Relaxed structures: P4/nmm BaHfN2(001) on Pm-3m BaZrO3(100)

5 cells of BaHfN2(001) on 5 of BaZrO3(100), with [1-20] along [012]; the film is strained by +1.7% and +1.7% in the plane and −1.5% along its normal. The learned potential PET-MAD placed the film on the substrate, for up to three pairs of terminations. DFT then relaxed up to 6 Å on each side of the interface, with the rest of the substrate held and the rest of the film rigid, and the same atoms of each slab alone.

The interface (55 Ba, 30 Hf, 60 N, 75 O and 25 Zr atoms), relaxed in r2SCAN+rVV10:
245
Lattice="4.1947 8.3894 0 -8.3894 4.1947 0 0 0 57.6" pbc="T T F"
O -2.106 2.092 7.242
O -6.301 6.287 7.242
O -2.106 6.287 7.242
O 2.089 6.287 7.242
O -2.106 10.481 7.242
Ba -8.383 4.197 7.392
Ba -4.188 4.197 7.392
Ba 0.007 4.197 7.392
Ba -4.188 8.392 7.392
Ba 0.007 8.392 7.392
Zr -2.097 2.097 9.284
O -0.001 2.091 9.309
O -6.294 4.192 9.309
O -2.1 4.192 9.309
O 2.095 4.192 9.309
Zr -6.291 6.291 9.284
O -4.196 6.285 9.309
Zr -2.097 6.291 9.284
O -0.001 6.285 9.309
Zr 2.098 6.291 9.284
O -2.1 8.387 9.309
O 2.095 8.387 9.309
O -4.196 10.48 9.309
Zr -2.097 10.486 9.284
O -0.001 10.48 9.309
O -2.098 2.096 11.434
O -6.293 6.29 11.434
O -2.098 6.29 11.434
O 2.097 6.29 11.434
O -2.098 10.485 11.434
Ba 0 -0.001 11.457
Ba -4.195 4.194 11.457
Ba 0 4.194 11.457
Ba -4.194 8.389 11.457
Ba 0 8.389 11.457
O -4.195 2.097 13.524
Zr -2.097 2.097 13.524
O 0 2.097 13.524
O -6.292 4.195 13.524
O -2.097 4.195 13.524
O 2.097 4.195 13.524
Zr -6.292 6.292 13.524
O -4.195 6.292 13.524
Zr -2.097 6.292 13.524
O 0 6.292 13.524
Zr 2.097 6.292 13.524
O -2.097 8.389 13.524
O 2.097 8.389 13.524
O -4.195 10.487 13.524
Zr -2.097 10.487 13.524
Ba 0 0 15.621
O -2.097 2.097 15.621
Ba -4.195 4.195 15.621
Ba 0 4.195 15.621
O -6.292 6.292 15.621
O -2.097 6.292 15.621
O 2.097 6.292 15.621
Ba -4.195 8.389 15.621
Ba 0 8.389 15.621
O -2.097 10.487 15.621
O -4.195 2.097 17.718
Zr -2.097 2.097 17.718
O 0 2.097 17.718
O -6.292 4.195 17.718
O -2.097 4.195 17.718
O 2.097 4.195 17.718
Zr -6.292 6.292 17.718
O -4.195 6.292 17.718
Zr -2.097 6.292 17.718
O 0 6.292 17.718
Zr 2.097 6.292 17.718
O -2.097 8.389 17.718
O 2.097 8.389 17.718
O -4.195 10.487 17.718
Zr -2.097 10.487 17.718
Ba 0 0 19.816
O -2.097 2.097 19.816
Ba -4.195 4.195 19.816
Ba 0 4.195 19.816
O -6.292 6.292 19.816
O -2.097 6.292 19.816
O 2.097 6.292 19.816
Ba -4.195 8.389 19.816
Ba 0 8.389 19.816
O -2.097 10.487 19.816
Zr -2.102 2.096 21.927
O -0.004 2.102 21.908
O -6.286 4.199 21.909
O -2.1 4.197 21.922
Zr -6.295 6.296 21.926
O -4.191 6.294 21.925
Zr -2.097 6.292 21.889
O -0.002 6.289 21.923
Zr 2.099 6.288 21.926
O -6.291 8.389 21.883
O -2.095 8.386 21.925
O 2.093 8.384 21.91
O -4.19 10.481 21.909
Zr -2.094 10.489 21.925
O 0 10.486 21.883
Ba -0.004 0.004 23.956
O -2.142 2.06 24.011
Ba -4.22 4.184 23.961
Ba 0.01 4.166 23.963
O 2.138 6.245 24.012
O -6.333 6.337 24.01
O -2.094 6.287 24.001
Ba -4.211 8.415 23.962
Ba 0.028 8.405 23.964
O -2.05 10.527 24.011
O -0.063 2.079 26.008
O 2.097 4.195 26.025
O -6.303 4.258 26.013
Zr -2.095 6.291 26.032
O 2.117 8.326 26.006
O -4.131 10.501 26.012
O 0.001 10.485 26.026
O -2.058 4.17 26.117
O -4.218 6.258 26.109
O 0.025 6.333 26.116
O -2.133 8.413 26.11
Zr -2.121 1.988 26.189
Zr -6.404 6.319 26.18
Zr 2.205 6.271 26.179
Zr -2.073 10.597 26.173
Ba -3.939 4.219 27.895
Ba -0.008 4.47 27.909
Ba -4.178 8.123 27.899
Ba -0.283 8.387 27.912
Ba -4.191 12.578 27.965
N -2.1 6.291 28.282
N -2.324 1.57 28.378
N 2.613 6.058 28.38
N -6.811 6.519 28.376
N -1.863 10.996 28.379
Hf 0.777 2.691 30.252
Hf -5.686 3.401 30.254
Hf -2.102 6.28 30.265
Hf 1.496 9.155 30.253
Hf -4.979 9.873 30.254
N -0.818 4.613 30.918
N -3.767 4.993 30.916
N -0.439 7.558 30.922
N -3.383 7.941 30.921
N -6.296 8.377 31.02
N 0 10.468 31.02
N -1.143 1.72 31.142
N -6.658 5.324 31.136
N 2.458 7.235 31.144
N -3.055 10.836 31.139
Hf -2.48 3.439 31.671
Hf 0.737 5.899 31.672
Hf -4.94 6.658 31.671
Hf -1.721 9.117 31.672
Hf -4.195 12.571 31.761
N -2.52 3.342 33.655
N 0.836 5.859 33.655
N -5.037 6.698 33.655
N -1.681 9.214 33.655
N -4.198 12.57 33.655
Ba 0.416 2.925 33.847
Ba -5.457 3.764 33.847
Ba -2.101 6.281 33.847
Ba 1.254 8.797 33.847
Ba -4.618 9.636 33.847
Ba -2.521 3.345 36.367
Ba 0.835 5.861 36.367
Ba -5.038 6.7 36.367
Ba -1.682 9.217 36.367
Ba -4.199 12.573 36.367
N 0.415 2.922 36.561
N -5.458 3.761 36.561
N -2.102 6.278 36.561
N 1.254 8.795 36.561
N -4.619 9.634 36.561
Hf 0.414 2.923 38.532
Hf -5.459 3.762 38.532
Hf -2.103 6.279 38.532
Hf 1.253 8.795 38.532
Hf -4.62 9.634 38.532
N -1.263 1.664 39.221
N -0.844 4.6 39.223
N -3.78 5.02 39.221
N -6.716 5.439 39.223
N 2.512 7.117 39.223
N -0.425 7.537 39.221
N -3.36 7.955 39.223
N -6.297 8.376 39.221
N -0.005 10.472 39.223
N -2.941 10.893 39.221
Hf -2.521 3.344 39.911
Hf 0.834 5.86 39.911
Hf -5.038 6.699 39.911
Hf -1.683 9.216 39.911
Hf -4.199 12.572 39.911
N -2.52 3.342 41.883
N 0.836 5.859 41.883
N -5.037 6.698 41.883
N -1.681 9.214 41.883
N -4.198 12.57 41.883
Ba 0.416 2.925 42.075
Ba -5.457 3.764 42.075
Ba -2.101 6.281 42.075
Ba 1.254 8.797 42.075
Ba -4.618 9.636 42.075
Ba -2.521 3.345 44.594
Ba 0.835 5.861 44.594
Ba -5.038 6.7 44.594
Ba -1.682 9.217 44.594
Ba -4.199 12.573 44.594
N 0.415 2.922 44.788
N -5.458 3.761 44.788
N -2.102 6.278 44.788
N 1.254 8.795 44.788
N -4.619 9.634 44.788
Hf 0.415 2.922 46.756
Hf -5.457 3.761 46.756
Hf -2.102 6.278 46.756
Hf 1.254 8.794 46.756
Hf -4.618 9.633 46.756
N -1.263 1.661 47.44
N -0.843 4.598 47.439
N -3.78 5.017 47.44
N -6.716 5.437 47.439
N 2.513 7.115 47.439
N -0.424 7.534 47.44
N -3.36 7.954 47.439
N -6.297 8.373 47.44
N -0.004 10.471 47.439
N -2.941 10.889 47.44
Hf -2.52 3.341 48.131
Hf 0.836 5.858 48.131
Hf -5.037 6.697 48.131
Hf -1.681 9.214 48.131
Hf -4.198 12.569 48.131
N -2.52 3.336 50.083
N 0.836 5.853 50.083
N -5.036 6.692 50.083
N -1.681 9.209 50.083
N -4.197 12.565 50.083
Ba 0.422 2.923 50.379
Ba -5.451 3.762 50.379
Ba -2.095 6.279 50.379
Ba 1.26 8.796 50.379
Ba -4.612 9.635 50.379

The strained slab of P4/nmm BaHfN2(001) alone (30 Ba, 30 Hf and 60 N atoms), relaxed in r2SCAN+rVV10:
120
Lattice="4.1947 8.3894 0 -8.3894 4.1947 0 0 0 35.84" pbc="T T F"
Ba -2.536 3.314 6.822
Ba 0.829 5.822 6.822
Ba -5.05 6.664 6.822
Ba -1.69 9.181 6.822
Ba -4.213 12.541 6.822
N 0.43 2.942 7.073
N -5.443 3.781 7.073
N -2.092 6.297 7.072
N 1.265 8.816 7.072
N -4.611 9.656 7.072
Hf 0.418 2.924 9.024
Hf -5.455 3.763 9.025
Hf -2.099 6.28 9.024
Hf 1.256 8.797 9.024
Hf -4.616 9.636 9.024
N -1.261 1.667 9.716
N -0.84 4.603 9.716
N -3.778 5.023 9.717
N -6.712 5.442 9.716
N 2.516 7.12 9.717
N -0.422 7.54 9.716
N -3.357 7.959 9.716
N -6.295 8.379 9.717
N -0.001 10.476 9.717
N -2.939 10.896 9.716
Hf -2.519 3.344 10.404
Hf 0.836 5.861 10.404
Hf -5.036 6.7 10.404
Hf -1.681 9.217 10.404
Hf -4.197 12.573 10.404
N -2.522 3.342 12.369
N 0.834 5.858 12.369
N -5.038 6.697 12.369
N -1.683 9.214 12.369
N -4.199 12.57 12.369
Ba 0.414 2.924 12.561
Ba -5.459 3.763 12.561
Ba -2.103 6.28 12.561
Ba 1.253 8.797 12.561
Ba -4.62 9.636 12.561
Ba -2.522 3.344 15.081
Ba 0.833 5.861 15.081
Ba -5.039 6.7 15.081
Ba 4.189 8.378 15.081
Ba -1.684 9.217 15.081
N 0.413 2.922 15.274
N -5.46 3.761 15.274
N -2.104 6.278 15.274
N 1.252 8.795 15.274
N -4.621 9.634 15.274
Hf 0.412 2.922 17.246
Hf -5.46 3.761 17.246
Hf -2.104 6.278 17.246
Hf 1.251 8.795 17.246
Hf -4.621 9.634 17.246
N -1.265 1.664 17.935
N 2.091 4.181 17.935
N -0.845 4.599 17.937
N -3.782 5.019 17.935
N -6.718 5.438 17.937
N 2.511 7.116 17.937
N -0.426 7.536 17.935
N -3.362 7.955 17.937
N -0.006 10.472 17.937
N -2.943 10.892 17.935
Hf -2.523 3.343 18.625
Hf 0.833 5.86 18.625
Hf -5.04 6.699 18.625
Hf 4.188 8.377 18.625
Hf -1.684 9.216 18.625
N -2.522 3.342 20.597
N 0.834 5.858 20.597
N -5.038 6.697 20.597
N -1.683 9.214 20.597
N -4.199 12.57 20.597
Ba 0.414 2.924 20.789
Ba -5.459 3.763 20.789
Ba -2.103 6.28 20.789
Ba 1.253 8.797 20.789
Ba -4.62 9.636 20.789
Ba -2.522 3.344 23.308
Ba 0.833 5.861 23.308
Ba -5.039 6.7 23.308
Ba 4.189 8.378 23.308
Ba -1.684 9.217 23.308
N 0.413 2.922 23.502
N -5.46 3.761 23.502
N -2.104 6.278 23.502
N 1.252 8.795 23.502
N -4.621 9.634 23.502
Hf 0.414 2.921 25.47
Hf -5.459 3.76 25.47
Hf -2.103 6.277 25.47
Hf 1.253 8.794 25.47
Hf -4.62 9.633 25.47
N -1.265 1.661 26.153
N -0.845 4.598 26.152
N -3.781 5.016 26.153
N -6.717 5.437 26.152
N 2.511 7.115 26.152
N -0.426 7.533 26.153
N -3.362 7.954 26.152
N -6.298 8.372 26.153
N -0.006 10.47 26.152
N -2.942 10.889 26.153
Hf -2.522 3.341 26.845
Hf 0.834 5.857 26.845
Hf -5.038 6.696 26.845
Hf -1.683 9.213 26.845
Hf -4.199 12.569 26.845
N -2.521 3.336 28.797
N 0.834 5.853 28.797
N -5.038 6.692 28.797
N -1.682 9.208 28.797
N -4.199 12.564 28.797
Ba 0.42 2.923 29.093
Ba -5.453 3.762 29.093
Ba -2.097 6.278 29.093
Ba 1.259 8.795 29.093
Ba -4.614 9.634 29.093

The interface (55 Ba, 30 Hf, 60 N, 75 O and 25 Zr atoms), relaxed in r2SCAN+rVV10:
245
Lattice="4.1947 8.3894 0 -8.3894 4.1947 0 0 0 57.6" pbc="T T F"
Zr -2.099 2.093 6.981
O 0.002 2.095 6.953
O -6.289 4.192 6.954
O -2.094 4.192 6.954
Zr -6.294 6.288 6.981
O -4.192 6.289 6.953
Zr -2.099 6.288 6.981
O 0.002 6.289 6.953
Zr 2.096 6.288 6.981
O -6.289 8.387 6.954
O -2.094 8.387 6.954
O 2.101 8.387 6.954
O -4.192 10.484 6.953
Zr -2.099 10.483 6.981
O 0.002 10.484 6.953
Ba -4.197 4.192 8.888
Ba -0.002 4.192 8.888
Ba -4.197 8.387 8.888
Ba -0.002 8.387 8.888
Ba 4.193 8.387 8.888
O -2.095 2.096 8.963
O -6.29 6.29 8.963
O -2.095 6.29 8.963
O 2.1 6.291 8.963
O -2.095 10.485 8.963
Zr -2.1 2.096 11.083
O 0.001 2.095 11.074
O -6.289 4.194 11.075
O -2.094 4.194 11.075
Zr -6.294 6.291 11.083
O -4.193 6.289 11.074
Zr -2.1 6.291 11.083
O 0.001 6.289 11.074
Zr 2.095 6.291 11.083
O -6.289 8.388 11.075
O -2.094 8.388 11.075
O 2.1 8.388 11.075
O -4.193 10.484 11.074
Zr -2.1 10.486 11.083
O 0.001 10.484 11.074
Ba 0 0 13.158
O -2.097 2.097 13.158
Ba -4.195 4.195 13.158
Ba 0 4.195 13.158
O -6.292 6.292 13.158
O -2.097 6.292 13.158
O 2.097 6.292 13.158
Ba -4.195 8.389 13.158
Ba 0 8.389 13.158
O -2.097 10.487 13.158
O -4.195 2.097 15.256
Zr -2.097 2.097 15.256
O 0 2.097 15.256
O -6.292 4.195 15.256
O -2.097 4.195 15.256
O 2.097 4.195 15.256
Zr -6.292 6.292 15.256
O -4.195 6.292 15.256
Zr -2.097 6.292 15.256
O 0 6.292 15.256
Zr 2.097 6.292 15.256
O -2.097 8.389 15.256
O 2.097 8.389 15.256
O -4.195 10.487 15.256
Zr -2.097 10.487 15.256
Ba 0 0 17.353
O -2.097 2.097 17.353
Ba -4.195 4.195 17.353
Ba 0 4.195 17.353
O -6.292 6.292 17.353
O -2.097 6.292 17.353
O 2.097 6.292 17.353
Ba -4.195 8.389 17.353
Ba 0 8.389 17.353
O -2.097 10.487 17.353
O -4.195 2.097 19.45
Zr -2.097 2.097 19.45
O 0 2.097 19.45
O -6.292 4.195 19.45
O -2.097 4.195 19.45
O 2.097 4.195 19.45
Zr -6.292 6.292 19.45
O -4.195 6.292 19.45
Zr -2.097 6.292 19.45
O 0 6.292 19.45
Zr 2.097 6.292 19.45
O -2.097 8.389 19.45
O 2.097 8.389 19.45
O -4.195 10.487 19.45
Zr -2.097 10.487 19.45
O -2.133 2.108 21.538
Ba -8.387 4.194 21.512
Ba -4.215 4.173 21.524
Ba 0.022 4.176 21.523
O -6.28 6.329 21.538
O 2.088 6.26 21.538
Ba -4.216 8.409 21.523
Ba 0.016 8.412 21.522
O -2.064 10.475 21.538
O -2.1 6.294 21.57
O -0.032 2.087 23.557
O -6.307 4.226 23.553
O 2.094 4.195 23.613
Zr -2.101 6.294 23.644
O 2.102 8.36 23.568
O -4.165 10.497 23.564
O 0 10.486 23.613
Zr -2.091 2.044 23.675
O -2.082 4.187 23.735
Zr -6.346 6.285 23.68
O -4.205 6.279 23.739
O 0.007 6.308 23.734
Zr 2.154 6.296 23.679
O -2.11 8.399 23.739
Zr -2.102 10.543 23.685
Ba -0.002 0.007 25.622
Ba -3.922 4.112 25.641
Ba 0.071 4.445 25.615
Ba -4.269 8.129 25.636
Ba -0.233 8.45 25.607
O -2.214 1.848 25.729
O 2.346 6.179 25.73
O -6.56 6.412 25.728
O -1.981 10.758 25.73
O -2.099 6.292 25.758
Ba 0.905 2.681 28.344
Ba -5.742 3.282 28.334
Ba 1.513 9.325 28.344
Ba -5.136 9.934 28.336
Ba -2.101 6.312 28.392
N -0.014 0.016 28.559
N -2.811 3.505 28.629
N 0.688 5.617 28.635
N -4.915 7.016 28.631
N -1.415 9.108 28.638
Hf -0.014 0.018 30.54
Hf -2.588 3.44 30.577
Hf 0.76 5.838 30.582
Hf -4.983 6.787 30.578
Hf -1.639 9.182 30.583
N -1.289 1.696 31.173
N -6.728 5.488 31.173
N 2.503 7.135 31.177
N -2.937 10.927 31.177
N -4.209 2.117 31.29
N 2.082 4.213 31.29
N -0.877 4.623 31.331
N -3.8 5.075 31.33
N -0.425 7.548 31.335
N -3.35 7.999 31.334
Hf 0.394 2.947 31.934
Hf -5.477 3.805 31.934
Hf 1.252 8.819 31.935
Hf -4.62 9.676 31.935
Hf -2.113 6.311 31.979
N 0.404 2.956 33.91
N -5.468 3.795 33.91
N -2.113 6.312 33.91
N 1.243 8.829 33.91
N -4.63 9.668 33.91
Ba -0.016 0.022 34.102
Ba -2.533 3.378 34.102
Ba 0.823 5.895 34.102
Ba -5.05 6.734 34.102
Ba -1.694 9.251 34.102
Ba 0.403 2.959 36.622
Ba -5.469 3.797 36.622
Ba -2.114 6.314 36.622
Ba 1.242 8.831 36.622
Ba -4.63 9.67 36.622
N -0.017 0.02 36.816
N -2.534 3.375 36.816
N 0.822 5.892 36.816
N -5.051 6.731 36.816
N -1.695 9.248 36.816
Hf -0.018 0.02 38.787
Hf -2.535 3.376 38.787
Hf 0.821 5.893 38.787
Hf -5.052 6.732 38.787
Hf -1.696 9.248 38.787
N -1.275 1.697 39.478
N -4.212 2.117 39.477
N 2.08 4.214 39.478
N -0.856 4.634 39.477
N -3.792 5.053 39.478
N -6.729 5.473 39.477
N 2.499 7.151 39.477
N -0.436 7.57 39.478
N -3.373 7.99 39.477
N -2.953 10.925 39.478
Hf 0.403 2.958 40.166
Hf -5.47 3.797 40.166
Hf -2.114 6.313 40.166
Hf 1.241 8.83 40.166
Hf -4.631 9.669 40.166
N 0.404 2.956 42.138
N -5.468 3.795 42.138
N -2.113 6.312 42.138
N 1.243 8.829 42.138
N -4.63 9.668 42.138
Ba -0.016 0.022 42.33
Ba -2.533 3.378 42.33
Ba 0.823 5.895 42.33
Ba -5.05 6.734 42.33
Ba -1.694 9.251 42.33
Ba 0.403 2.959 44.849
Ba -5.469 3.797 44.849
Ba -2.114 6.314 44.849
Ba 1.242 8.831 44.849
Ba -4.63 9.67 44.849
N -0.017 0.02 45.043
N -2.534 3.375 45.043
N 0.822 5.892 45.043
N -5.051 6.731 45.043
N -1.695 9.248 45.043
Hf -0.017 0.019 47.011
Hf -2.534 3.375 47.011
Hf 0.822 5.892 47.011
Hf -5.05 6.731 47.011
Hf -1.695 9.248 47.011
N -1.275 1.696 47.694
N -4.212 2.114 47.695
N 2.081 4.212 47.694
N -0.856 4.631 47.695
N -3.792 5.051 47.694
N -6.728 5.47 47.695
N 2.5 7.148 47.695
N -0.436 7.568 47.694
N -3.373 7.987 47.695
N -2.953 10.924 47.694
Hf 0.404 2.955 48.386
Hf -5.468 3.794 48.386
Hf -2.113 6.311 48.386
Hf 1.243 8.828 48.386
Hf -4.63 9.666 48.386
N 0.404 2.95 50.338
N -5.468 3.789 50.338
N -2.113 6.306 50.338
N 1.243 8.823 50.338
N -4.629 9.662 50.338
Ba -0.01 0.02 50.634
Ba -2.527 3.376 50.634
Ba 0.829 5.893 50.634
Ba -5.044 6.732 50.634
Ba -1.688 9.249 50.634
